Relaxed structures from a DFT study of the CsCl-type NiAl(110) / about 10 Å of melt-quenched W2C / CsCl-type NiAl(110) junction

They can include metastable forms and reference structures, such as a clean host or a free molecule. Learned potentials proposed many of the starting structures, and made any amorphous part.

The stack (Al80C24Ni80W48), relaxed in r2SCAN under constraints:
232
Lattice="9.9204 0 0 3.3068 9.353 0 0 0 42" pbc="T T F"
Ni 1.653 1.169 6.5
Al 4.133 1.169 6.5
Ni 6.614 1.169 6.5
Al 9.094 1.169 6.5
Al 2.48 3.507 6.5
Ni 4.96 3.507 6.5
Al 7.44 3.507 6.5
Ni 9.92 3.507 6.5
Ni 3.307 5.846 6.5
Al 5.787 5.846 6.5
Ni 8.267 5.846 6.5
Al 10.747 5.846 6.5
Al 4.133 8.184 6.5
Ni 6.614 8.184 6.5
Al 9.094 8.184 6.5
Ni 11.574 8.184 6.5
Ni 0 0 8.525
Al 2.48 0 8.525
Ni 4.96 0 8.525
Al 7.44 0 8.525
Al 0.827 2.338 8.525
Ni 3.307 2.338 8.525
Al 5.787 2.338 8.525
Ni 8.267 2.338 8.525
Ni 1.653 4.676 8.525
Al 4.133 4.676 8.525
Ni 6.614 4.676 8.525
Al 9.094 4.676 8.525
Al 2.48 7.015 8.525
Ni 4.96 7.015 8.525
Al 7.44 7.015 8.525
Ni 9.92 7.015 8.525
Ni 6.625 1.14 10.51
Ni 1.663 1.206 10.543
Al 4.134 1.161 10.549
Al 9.111 1.175 10.54
Ni 4.945 3.508 10.53
Al 10.74 5.85 10.545
Ni 3.312 5.882 10.55
Al 5.785 5.855 10.546
Al 4.146 8.215 10.546
Ni 6.627 8.177 10.545
Al 9.09 8.162 10.542
Ni 11.588 8.179 10.509
Al 2.478 3.529 10.557
Al 7.445 3.491 10.55
Ni 9.917 3.524 10.587
Ni 8.261 5.816 10.583
Al 2.506 0.038 12.534
Al 5.796 2.267 12.467
Ni 6.557 4.646 12.54
Al 10.782 9.305 12.51
Ni 0.022 0.055 12.605
Ni 8.292 2.273 12.581
Ni 3.322 2.382 12.598
Al 10.753 2.409 12.612
Al 4.111 4.718 12.556
Ni 11.573 4.756 12.575
Al 7.46 6.964 12.607
Ni 9.95 7.021 12.562
Ni 4.947 7.07 12.565
Al 12.406 7.067 12.57
Ni 8.295 9.284 12.595
Al 9.068 4.667 12.68
Ni 6.644 1.037 14.423
Ni 5.048 3.354 14.414
Ni 1.775 1.247 14.541
Al 7.402 3.399 14.489
Al 5.728 5.97 14.532
Ni 6.576 8.21 14.495
Al 2.448 3.59 14.599
Al 10.664 5.821 14.598
Al 4.137 8.266 14.648
Al 4.228 1.044 14.697
Al 9.252 1.217 14.679
Ni 3.186 5.999 14.684
Al 8.978 8.078 14.717
Ni 11.5 8.136 14.663
Ni 9.803 3.553 15.094
Ni 8.212 5.729 15.11
C 4.225 4.667 15.612
C 7.718 1.006 16.002
C 8.216 4.137 16.227
C 12.135 6.974 16.199
W 6.12 4.562 16.612
W 3.941 2.786 16.728
W 5.546 9.307 16.757
W 1.336 2.353 16.893
W 6.045 0.488 17.021
W 10.094 7.027 17.019
W 7.249 7.378 16.977
W 2.22 4.954 17.128
W 4.237 6.624 17.126
W 12.169 8.903 17.141
W 8.416 2.432 17.326
C 10.299 5.21 17.93
C 4.242 4.513 18.047
C 4.126 8.437 18.042
W 8.242 5.181 18.228
W 5.912 2.878 18.565
C 10.95 8.05 18.688
W 3.703 0.963 18.895
W 0.575 0.919 18.981
C 7.159 6.707 19.014
C 5.752 0.834 19.083
W 10.467 3.61 19.286
W 8.727 8.127 19.336
W 5.743 8.086 19.421
W 7.801 0.636 19.596
W 3.195 3.491 19.598
W 5.423 5.419 19.557
W 2.993 7.642 19.684
W 10.541 6.236 19.826
W 7.825 3.548 20.225
C 9.317 2.004 20.382
C 3.469 1.725 20.805
C 4.454 8.838 20.985
W 7.681 6.263 21.088
W 5.643 1.336 21.211
C 11.421 7.539 21.219
C 4.333 4.709 21.254
W 1.191 1.72 21.493
W 2.411 5.609 21.752
W 4.905 6.831 21.931
W 6.681 9.2 21.861
W 9.75 4.377 22.049
W 6.145 4.081 22.161
W 9.647 7.865 22.183
W 8.282 1.956 22.287
W 12.681 8.701 22.257
C 1.669 3.627 22.353
W 3.577 2.967 22.456
C 5.432 0.28 22.895
C 8.672 5.944 22.917
C 2.186 1.085 23.236
C 11.291 5.928 23.408
W 6.936 6.492 23.924
W 5.944 2.032 24.054
C 4.926 6.564 24.127
W 10.15 1.511 24.214
W 8.194 4.061 24.278
W 5.211 8.624 24.334
W 4.77 4.519 24.429
W 2.953 6.86 24.376
W 11.061 9.27 24.447
W 1.742 4.163 24.477
C 3.161 8.899 24.548
C 8.014 1.998 24.575
W 9.794 6.521 24.603
W 8.14 8.852 24.66
W 3.232 1.798 24.847
C 9.796 4.6 25.47
Ni 7.383 2.9 26.568
Al 1.614 0.626 26.749
Al 6.512 0.629 26.74
Al 4.959 2.945 26.703
Al 9.969 2.94 26.704
Al 3.295 5.276 26.673
Ni 5.854 5.258 26.679
Al 8.241 5.357 26.732
Al 6.575 7.652 26.659
Al 11.533 7.652 26.715
Ni 9.04 0.675 26.795
Ni 4.13 7.621 26.814
Ni 2.518 2.962 26.924
Ni 10.757 5.314 26.941
Ni 9.062 7.713 26.853
Ni 4.101 0.596 26.959
Al 8.219 1.828 28.735
Al 6.616 4.102 28.709
Al 4.946 6.429 28.733
Ni 7.387 6.428 28.744
Ni 2.47 6.45 28.731
Ni 0.756 1.788 28.783
Ni 5.766 1.811 28.786
Ni 4.132 4.109 28.79
Ni 9.089 4.132 28.778
Al 9.89 6.495 28.837
Al 3.268 8.803 28.753
Ni 5.736 8.764 28.786
Ni 10.721 8.837 28.784
Al 3.263 1.776 28.872
Al 1.642 4.124 28.869
Al 8.233 8.784 28.87
Al 1.606 0.603 30.813
Al 6.582 0.621 30.817
Ni 9.051 0.619 30.777
Al 4.934 2.951 30.82
Ni 7.399 2.957 30.779
Al 9.881 2.956 30.817
Al 3.284 5.295 30.808
Ni 5.756 5.276 30.77
Al 8.233 5.289 30.802
Ni 4.102 7.62 30.776
Al 6.576 7.612 30.811
Al 11.552 7.634 30.803
Ni 4.09 0.606 30.864
Ni 2.446 2.946 30.867
Ni 10.72 5.304 30.85
Ni 9.064 7.624 30.857
Ni 0.798 1.785 32.837
Al 3.278 1.785 32.837
Ni 5.758 1.785 32.837
Al 8.238 1.785 32.837
Al 1.624 4.123 32.837
Ni 4.104 4.123 32.837
Al 6.585 4.123 32.837
Ni 9.065 4.123 32.837
Ni 2.451 6.461 32.837
Al 4.931 6.461 32.837
Ni 7.411 6.461 32.837
Al 9.891 6.461 32.837
Al 3.278 8.8 32.837
Ni 5.758 8.8 32.837
Al 8.238 8.8 32.837
Ni 10.718 8.8 32.837
Al 1.624 0.616 34.862
Ni 4.104 0.616 34.862
Al 6.585 0.616 34.862
Ni 9.065 0.616 34.862
Ni 2.451 2.954 34.862
Al 4.931 2.954 34.862
Ni 7.411 2.954 34.862
Al 9.891 2.954 34.862
Al 3.278 5.292 34.862
Ni 5.758 5.292 34.862
Al 8.238 5.292 34.862
Ni 10.718 5.292 34.862
Ni 4.104 7.631 34.862
Al 6.585 7.631 34.862
Ni 9.065 7.631 34.862
Al 11.545 7.631 34.862

The stack (Al80C24Ni80W48), relaxed in r2SCAN under constraints:
232
Lattice="9.9204 0 0 3.3068 9.353 0 0 0 42" pbc="T T F"
Ni 1.653 1.169 6.5
Al 4.133 1.169 6.5
Ni 6.614 1.169 6.5
Al 9.094 1.169 6.5
Al 2.48 3.507 6.5
Ni 4.96 3.507 6.5
Al 7.44 3.507 6.5
Ni 9.92 3.507 6.5
Ni 3.307 5.846 6.5
Al 5.787 5.846 6.5
Ni 8.267 5.846 6.5
Al 10.747 5.846 6.5
Al 4.133 8.184 6.5
Ni 6.614 8.184 6.5
Al 9.094 8.184 6.5
Ni 11.574 8.184 6.5
Ni 0 0 8.525
Al 2.48 0 8.525
Ni 4.96 0 8.525
Al 7.44 0 8.525
Al 0.827 2.338 8.525
Ni 3.307 2.338 8.525
Al 5.787 2.338 8.525
Ni 8.267 2.338 8.525
Ni 1.653 4.676 8.525
Al 4.133 4.676 8.525
Ni 6.614 4.676 8.525
Al 9.094 4.676 8.525
Al 2.48 7.015 8.525
Ni 4.96 7.015 8.525
Al 7.44 7.015 8.525
Ni 9.92 7.015 8.525
Al 9.095 1.141 10.547
Al 4.121 1.2 10.538
Al 2.485 3.515 10.52
Al 7.441 3.498 10.535
Al 5.809 5.848 10.532
Ni 8.277 5.825 10.534
Al 10.752 5.838 10.537
Al 4.117 8.21 10.549
Ni 6.613 8.218 10.539
Al 9.095 8.17 10.54
Ni 11.546 8.17 10.536
Ni 1.651 1.185 10.562
Ni 6.601 1.169 10.568
Ni 4.971 3.525 10.556
Ni 9.923 3.477 10.571
Ni 3.331 5.848 10.552
Ni 4.919 0.01 12.497
Ni 8.284 2.305 12.523
Ni 3.284 2.439 12.545
Ni 1.662 4.641 12.519
Al 2.509 6.987 12.539
Al 7.466 7.027 12.524
Ni 5.022 7.064 12.487
Al 2.457 0.04 12.6
Al 7.4 0.007 12.594
Al 5.794 2.325 12.614
Ni 6.634 4.646 12.555
Al 9.133 4.618 12.571
Al 4.119 4.758 12.617
Ni 9.978 6.991 12.595
Ni 9.852 0.016 12.674
Al 0.821 2.304 12.658
Ni 8.409 5.876 14.406
Al 4.114 1.249 14.47
Ni 4.927 3.622 14.501
Al 5.895 5.89 14.537
Al 4.18 8.028 14.517
Ni 11.607 8.114 14.532
Al 7.417 3.45 14.579
Al 2.26 3.471 14.647
Al 10.798 5.802 14.61
Ni 6.629 8.169 14.59
Al 9.037 8.264 14.562
Al 9.032 1.226 14.659
Ni 1.75 0.942 14.861
Ni 3.485 5.689 15.317
Ni 9.722 3.753 15.461
Ni 6.074 1.762 15.701
C 8.11 4.866 16.001
C 11.891 6.876 16.008
C 4.977 9.309 16.671
W 3.795 2.966 16.772
W 7.891 6.819 16.804
W 10.145 8.939 16.792
W 12.872 8.871 16.755
W 3.677 0.248 16.905
W 6.178 4.322 16.883
C 4.13 5.102 17.009
W 5.269 7.107 17.022
W 8.318 1.895 17.146
W 1.161 2.124 17.113
W 1.841 4.891 17.311
C 11.521 7.29 17.351
W 9.037 4.434 17.897
C 8.647 8.662 18.096
W 5.795 1.815 18.218
C 7.198 3.391 18.38
W 9.913 6.838 18.691
C 9.607 1.208 18.792
W 4.705 9.259 18.889
C 5.206 6.893 19.034
W 2.907 7.174 19.033
W 4.246 4.916 19.119
C 10.788 4.906 19.166
W 7.209 7.929 19.367
W 3.355 1.767 19.503
W 10.847 2.865 19.639
W 6.823 5.25 19.603
W 8.19 2.481 19.932
W 9.682 9.303 19.972
C 11.207 7.719 20.284
C 6.142 9.25 20.464
C 3.553 3.751 20.624
W 12.453 9.352 20.789
W 5.433 2.599 20.905
W 9.506 5.055 20.868
W 4.959 7.403 20.989
W 2.172 6.025 21.618
W 4.485 0.11 21.809
W 1.692 0.75 21.879
W 7.533 6.644 22.007
W 4.918 5.015 22.147
W 7.334 3.972 22.231
W 10.147 7.771 22.247
W 7.355 1.212 22.342
W 9.782 2.702 22.335
C 11.025 4.392 22.261
C 3.668 8.467 22.268
W 2.826 3.01 22.361
C 3.36 5.852 23.299
C 5.878 0.135 23.375
W 4.761 7.375 23.697
W 9.681 5.35 23.774
W 9.715 0.363 23.862
W 5.238 2.122 23.866
C 5.899 4.002 23.964
W 2.774 0.56 24.423
C 10.113 7.323 24.361
W 8.121 8.016 24.392
C 3.305 2.553 24.471
W 6.841 5.656 24.535
W 8.088 2.917 24.597
W 1.224 2.898 24.72
W 12.08 6.849 24.669
W 3.834 4.496 24.765
W 10.628 9.335 24.823
C 11.464 4.917 25.213
C 6.127 7.733 25.188
C 0.976 0.911 25.42
C 8.516 4.801 25.501
Al 4.114 8.416 26.414
Al 9.127 1.408 26.62
Al 4.211 1.55 26.705
Ni 6.606 1.664 26.679
Ni 9.719 3.859 26.81
Ni 8.228 6.248 26.828
Al 10.699 6.112 26.938
Al 5.668 6.21 26.852
Ni 6.695 8.516 26.859
Al 9.153 8.556 26.917
Ni 1.786 1.447 27.002
Al 2.393 3.832 27.02
Al 7.29 3.93 26.973
Ni 3.292 6.16 26.983
Ni 11.672 8.311 26.956
Ni 4.866 3.941 27.063
Ni 9.922 0.285 28.745
Ni 4.938 0.332 28.839
Al 7.44 0.323 28.816
Ni 8.256 2.621 28.835
Ni 4.907 7.387 28.805
Al 2.479 0.283 28.929
Ni 3.273 2.594 28.889
Al 5.766 2.632 28.888
Al 10.687 2.634 28.877
Ni 6.512 5.033 28.943
Al 9.014 4.992 28.904
Al 7.393 7.345 28.903
Ni 9.858 7.318 28.898
Al 4.049 5.02 28.996
Ni 11.491 4.985 28.965
Al 12.364 7.309 28.978
Ni 1.607 1.471 30.927
Al 4.103 1.465 30.92
Ni 6.597 1.468 30.894
Al 9.063 1.464 30.879
Al 2.439 3.797 30.932
Ni 4.925 3.804 30.924
Al 7.403 3.804 30.909
Ni 9.885 3.808 30.914
Al 5.712 6.177 30.929
Ni 8.19 6.159 30.915
Al 10.673 6.164 30.943
Al 4.075 8.504 30.896
Ni 6.547 8.481 30.945
Al 9.037 8.503 30.907
Ni 11.509 8.508 30.94
Ni 3.233 6.163 30.991
Al 2.432 0.309 32.944
Ni 4.913 0.309 32.944
Al 7.393 0.309 32.944
Ni 9.873 0.309 32.944
Ni 3.259 2.648 32.944
Al 5.739 2.648 32.944
Ni 8.219 2.648 32.944
Al 10.699 2.648 32.944
Al 4.086 4.986 32.944
Ni 6.566 4.986 32.944
Al 9.046 4.986 32.944
Ni 11.526 4.986 32.944
Ni 4.913 7.324 32.944
Al 7.393 7.324 32.944
Ni 9.873 7.324 32.944
Al 12.353 7.324 32.944
Ni 1.606 1.479 34.969
Al 4.086 1.479 34.969
Ni 6.566 1.479 34.969
Al 9.046 1.479 34.969
Al 2.432 3.817 34.969
Ni 4.913 3.817 34.969
Al 7.393 3.817 34.969
Ni 9.873 3.817 34.969
Ni 3.259 6.155 34.969
Al 5.739 6.155 34.969
Ni 8.219 6.155 34.969
Al 10.699 6.155 34.969
Al 4.086 8.493 34.969
Ni 6.566 8.493 34.969
Al 9.046 8.493 34.969
Ni 11.526 8.493 34.969

The stack (Al80C24Ni80W48), relaxed in r2SCAN under constraints:
232
Lattice="9.9204 0 0 3.3068 9.353 0 0 0 42" pbc="T T F"
Ni 1.653 1.169 6.5
Al 4.133 1.169 6.5
Ni 6.614 1.169 6.5
Al 9.094 1.169 6.5
Al 2.48 3.507 6.5
Ni 4.96 3.507 6.5
Al 7.44 3.507 6.5
Ni 9.92 3.507 6.5
Ni 3.307 5.846 6.5
Al 5.787 5.846 6.5
Ni 8.267 5.846 6.5
Al 10.747 5.846 6.5
Al 4.133 8.184 6.5
Ni 6.614 8.184 6.5
Al 9.094 8.184 6.5
Ni 11.574 8.184 6.5
Ni 0 0 8.525
Al 2.48 0 8.525
Ni 4.96 0 8.525
Al 7.44 0 8.525
Al 0.827 2.338 8.525
Ni 3.307 2.338 8.525
Al 5.787 2.338 8.525
Ni 8.267 2.338 8.525
Ni 1.653 4.676 8.525
Al 4.133 4.676 8.525
Ni 6.614 4.676 8.525
Al 9.094 4.676 8.525
Al 2.48 7.015 8.525
Ni 4.96 7.015 8.525
Al 7.44 7.015 8.525
Ni 9.92 7.015 8.525
Ni 1.643 1.153 10.488
Al 4.131 1.174 10.52
Al 9.085 1.154 10.539
Al 2.475 3.509 10.527
Al 7.423 3.528 10.523
Ni 9.905 3.511 10.502
Al 10.765 5.841 10.534
Al 4.127 8.159 10.548
Ni 6.627 8.166 10.525
Al 9.107 8.188 10.537
Ni 6.61 1.195 10.564
Ni 4.944 3.517 10.612
Ni 3.312 5.814 10.639
Al 5.779 5.842 10.564
Ni 8.27 5.866 10.581
Ni 11.586 8.181 10.575
Ni 4.924 0 12.502
Al 0.821 2.313 12.469
Ni 3.272 2.338 12.509
Ni 8.271 2.402 12.492
Ni 10.013 7.026 12.524
Al 5.74 9.332 12.487
Al 7.409 0.059 12.589
Al 5.785 2.321 12.648
Ni 6.583 4.627 12.567
Ni 1.668 4.659 12.562
Al 9.133 4.731 12.567
Ni 4.94 6.99 12.59
Al 7.414 6.976 12.63
Ni 13.183 9.301 12.601
Al 4.129 4.655 12.749
Al 2.509 6.994 12.656
Ni 10.095 3.504 14.434
Al 8.989 8.144 14.393
Ni 1.584 1.128 14.457
Al 4.074 1.116 14.463
Al 9.05 1.257 14.53
Al 7.617 3.65 14.518
Ni 6.325 8.278 14.546
Al 5.812 5.81 14.6
Ni 11.397 8.243 14.593
Al 2.608 3.334 14.688
Al 10.967 5.826 14.683
Ni 5.183 3.428 14.817
Al 3.91 8.2 14.797
Ni 6.507 1.125 14.874
Ni 3.61 5.519 15.265
Ni 7.678 6.642 15.7
W 9.252 4.701 16.61
C 7.163 4.957 16.622
W 2.589 0.376 16.701
W 10.464 2.263 16.704
W 8.285 0.232 16.84
C 10.92 5.842 16.806
W 9.802 7.599 16.839
C 6.221 0.682 16.871
W 4.6 2.022 16.894
W 7.288 2.723 16.974
W 2.593 7.139 17.033
W 5.219 7.246 17.01
C 7.243 8.067 16.968
W 2.323 4.242 17.153
W 5.343 4.599 17.663
C 9.027 1.879 18.097
W 7.642 6.399 18.247
C 3.721 3.386 18.404
W 8.321 9.2 18.537
W 3.676 9.344 18.654
C 6.665 3.428 18.899
C 5.599 6.356 18.863
C 9.368 7.341 18.899
W 2.4 1.851 18.974
W 10.752 5.597 18.961
W 8.799 3.792 19.205
W 7.536 1.414 19.504
W 3.618 6.518 19.457
W 11.138 8.209 19.496
W 5.011 2.421 19.761
C 10.878 3.57 19.828
W 6.089 8.193 19.872
C 3.812 0.685 20.07
C 9.183 0.279 20.377
W 6.37 5.152 20.415
W 2.86 4.219 20.463
W 8.836 6.863 20.851
W 10.279 1.899 20.974
C 8.265 4.85 21.075
C 6.45 1.775 21.353
W 5.251 0.069 21.647
W 3.89 8.449 21.592
W 10.192 4.559 21.683
W 2.742 1.15 21.802
W 11.481 6.819 21.87
W 7.971 0.353 22.077
W 7.722 3.193 22.129
W 5.05 3.177 22.233
W 4.318 5.864 22.174
C 2.32 4.847 22.421
W 6.523 7.579 22.47
C 9.971 8.121 22.585
C 9.704 2.75 22.784
C 5.235 9.037 23.157
C 3.444 2.334 23.345
C 7.984 6.487 23.332
W 10.17 0.787 23.89
W 1.57 3.216 23.856
W 6.508 5.093 23.993
C 8.216 0.98 24.14
W 6.33 1.477 24.333
C 4.53 5.564 24.263
W 9.507 5.653 24.301
W 3.317 0.551 24.441
W 2.499 5.679 24.358
W 8.623 8.235 24.387
W 11.369 8.206 24.387
W 8.598 3.151 24.575
W 4.458 7.676 24.607
W 4.345 3.491 24.803
C 6.515 3.382 25.354
C 2.375 3.828 25.64
Al 10.277 2.292 26.534
Ni 10.925 4.81 26.54
Al 6.828 7.042 26.525
Ni 9.407 7.053 26.579
Ni 12.768 9.287 26.608
Ni 2.899 2.199 26.666
Al 8.471 4.773 26.708
Al 5.262 9.296 26.697
Ni 7.821 9.32 26.688
Al 10.264 9.338 26.659
Ni 7.665 2.353 26.799
Ni 5.975 4.691 26.778
Al 11.909 7.046 26.756
Al 5.281 2.258 26.892
Al 3.547 4.77 27
Ni 4.422 6.988 27.024
Ni 1.134 1.203 28.626
Ni 9.387 3.493 28.631
Al 8.594 1.146 28.703
Al 1.911 3.514 28.741
Al 10.186 5.845 28.703
Ni 7.686 5.86 28.706
Al 8.562 8.153 28.715
Al 3.606 1.121 28.766
Ni 6.135 1.118 28.769
Ni 4.407 3.48 28.838
Al 6.905 3.508 28.807
Ni 6.091 8.152 28.78
Ni 11.03 8.169 28.764
Al 3.586 8.253 28.808
Al 5.267 5.816 28.876
Ni 2.747 5.921 28.879
Al 10.211 2.346 30.738
Al 8.56 4.656 30.745
Al 1.934 0.017 30.767
Ni 9.364 0.02 30.808
Ni 2.766 2.337 30.78
Al 5.253 2.298 30.801
Ni 7.738 2.306 30.79
Ni 6.074 4.635 30.829
Al 3.584 4.67 30.821
Ni 11.036 4.7 30.769
Ni 4.405 7.036 30.824
Al 6.902 6.995 30.793
Ni 9.362 6.991 30.78
Al 11.834 7.037 30.824
Ni 7.719 9.317 30.782
Al 10.201 9.332 30.793
Ni 1.112 1.163 32.81
Al 3.592 1.163 32.81
Ni 6.072 1.163 32.81
Al 8.552 1.163 32.81
Al 1.938 3.501 32.81
Ni 4.418 3.501 32.81
Al 6.899 3.501 32.81
Ni 9.379 3.501 32.81
Ni 2.765 5.839 32.81
Al 5.245 5.839 32.81
Ni 7.725 5.839 32.81
Al 10.205 5.839 32.81
Al 3.592 8.177 32.81
Ni 6.072 8.177 32.81
Al 8.552 8.177 32.81
Ni 11.032 8.177 32.81
Ni 2.765 2.332 34.835
Al 5.245 2.332 34.835
Ni 7.725 2.332 34.835
Al 10.205 2.332 34.835
Al 3.592 4.67 34.835
Ni 6.072 4.67 34.835
Al 8.552 4.67 34.835
Ni 11.032 4.67 34.835
Ni 4.418 7.008 34.835
Al 6.899 7.008 34.835
Ni 9.379 7.008 34.835
Al 11.859 7.008 34.835
Al 5.245 9.347 34.835
Ni 7.725 9.347 34.835
Al 10.205 9.347 34.835
Ni 12.685 9.347 34.835

One of the parted halves (Al48C24Ni48W48), relaxed in r2SCAN with the first 32 atoms held:
168
Lattice="9.9204 0 0 3.3068 9.353 0 0 0 42" pbc="T T F"
Ni 0.798 1.785 32.837
Al 3.278 1.785 32.837
Ni 5.758 1.785 32.837
Al 8.238 1.785 32.837
Al 1.624 4.123 32.837
Ni 4.104 4.123 32.837
Al 6.585 4.123 32.837
Ni 9.065 4.123 32.837
Ni 2.451 6.461 32.837
Al 4.931 6.461 32.837
Ni 7.411 6.461 32.837
Al 9.891 6.461 32.837
Al 3.278 8.8 32.837
Ni 5.758 8.8 32.837
Al 8.238 8.8 32.837
Ni 10.718 8.8 32.837
Al 1.624 0.616 34.862
Ni 4.104 0.616 34.862
Al 6.585 0.616 34.862
Ni 9.065 0.616 34.862
Ni 2.451 2.954 34.862
Al 4.931 2.954 34.862
Ni 7.411 2.954 34.862
Al 9.891 2.954 34.862
Al 3.278 5.292 34.862
Ni 5.758 5.292 34.862
Al 8.238 5.292 34.862
Ni 10.718 5.292 34.862
Ni 4.104 7.631 34.862
Al 6.585 7.631 34.862
Ni 9.065 7.631 34.862
Al 11.545 7.631 34.862
Al 7.445 3.399 14.286
Al 5.524 5.849 14.305
Ni 6.579 1.07 14.449
Ni 5.104 3.123 14.368
Al 10.556 5.876 14.542
Al 9.225 1.269 14.649
Al 2.288 3.675 14.58
Al 4.016 8.288 14.613
Al 4.176 0.864 14.661
Ni 1.761 1.3 14.672
Ni 6.448 7.977 14.733
Al 8.904 8.004 14.717
Ni 3.065 6.009 14.786
Ni 11.368 8.252 14.937
Ni 9.745 3.607 15.173
Ni 8.09 5.733 15.188
C 4.141 4.515 15.297
C 7.709 0.734 15.92
C 8.112 4.099 16.19
C 12.093 6.932 16.256
W 6.002 4.51 16.495
W 3.824 2.724 16.605
W 5.527 9.322 16.778
W 5.945 0.429 16.948
W 1.201 2.327 16.89
W 7.248 7.384 17.025
W 4.239 6.599 17.115
W 10.042 7.004 17.081
W 8.286 2.342 17.226
W 2.133 4.916 17.157
W 12.156 8.842 17.252
C 4.193 4.458 17.939
C 10.218 5.171 17.935
C 4.124 8.375 18.062
W 8.154 5.117 18.16
W 5.817 2.823 18.456
C 10.908 7.989 18.74
W 3.658 0.933 18.88
C 5.711 0.788 19.038
W 0.531 0.859 19.007
C 7.141 6.656 19.027
W 10.363 3.54 19.238
W 5.723 8.036 19.443
W 8.713 8.103 19.38
W 5.384 5.359 19.502
W 7.756 0.598 19.621
W 3.132 3.48 19.551
W 2.969 7.58 19.722
W 10.519 6.162 19.858
W 7.719 3.462 20.152
C 9.28 1.98 20.407
C 3.404 1.719 20.776
C 4.419 8.795 20.999
W 7.668 6.203 21.082
W 5.575 1.336 21.17
C 4.294 4.674 21.216
C 11.398 7.474 21.257
W 1.185 1.68 21.481
W 2.368 5.562 21.818
W 6.648 9.164 21.818
W 4.9 6.762 21.929
W 9.583 4.197 21.986
W 6.121 4.044 22.128
W 9.609 7.884 22.174
W 8.197 1.854 22.282
W 12.662 8.653 22.284
W 3.52 2.965 22.432
C 1.573 3.615 22.372
C 5.331 0.289 22.846
C 8.759 5.909 22.86
C 2.207 1.081 23.225
C 11.393 6.012 23.513
W 6.983 6.487 23.863
W 5.903 2.002 24.022
C 4.993 6.57 24.141
W 10.138 1.521 24.182
W 8.168 4.031 24.269
W 5.25 8.635 24.338
W 4.775 4.523 24.399
W 1.735 4.171 24.468
W 3.028 6.875 24.457
W 11.079 9.249 24.502
C 7.979 1.975 24.57
W 9.801 6.503 24.589
W 8.161 8.847 24.638
C 3.195 8.914 24.561
W 3.213 1.834 24.846
C 9.786 4.592 25.456
Ni 7.39 2.91 26.585
Al 9.981 2.94 26.694
Al 4.967 2.964 26.692
Al 3.321 5.276 26.684
Ni 5.875 5.266 26.675
Al 8.261 5.367 26.729
Al 11.561 7.647 26.747
Al 6.601 7.66 26.655
Al 1.625 0.635 26.751
Al 6.526 0.649 26.758
Ni 9.058 0.684 26.812
Ni 4.164 7.637 26.846
Ni 9.098 7.735 26.82
Ni 4.115 0.618 26.935
Ni 2.525 2.977 26.93
Ni 10.773 5.305 26.928
Al 8.228 1.838 28.743
Al 6.625 4.113 28.711
Ni 2.488 6.447 28.746
Al 4.966 6.429 28.743
Ni 7.405 6.435 28.736
Ni 0.763 1.797 28.782
Ni 5.775 1.829 28.784
Ni 4.139 4.112 28.792
Ni 9.099 4.142 28.776
Al 9.905 6.502 28.825
Al 3.281 8.81 28.768
Ni 5.753 8.768 28.785
Ni 10.732 8.844 28.789
Al 3.273 1.777 28.867
Al 1.648 4.129 28.872
Al 8.245 8.793 28.854
Al 1.61 0.605 30.812
Al 6.583 0.625 30.816
Ni 9.054 0.622 30.782
Al 4.935 2.95 30.822
Ni 7.402 2.963 30.784
Al 9.884 2.959 30.818
Al 3.289 5.293 30.813
Ni 5.761 5.275 30.777
Al 8.238 5.294 30.8
Ni 10.722 5.307 30.848
Ni 4.107 7.618 30.783
Al 6.583 7.612 30.809
Ni 9.067 7.627 30.848
Al 11.556 7.636 30.806
Ni 4.09 0.601 30.856
Ni 2.447 2.945 30.865
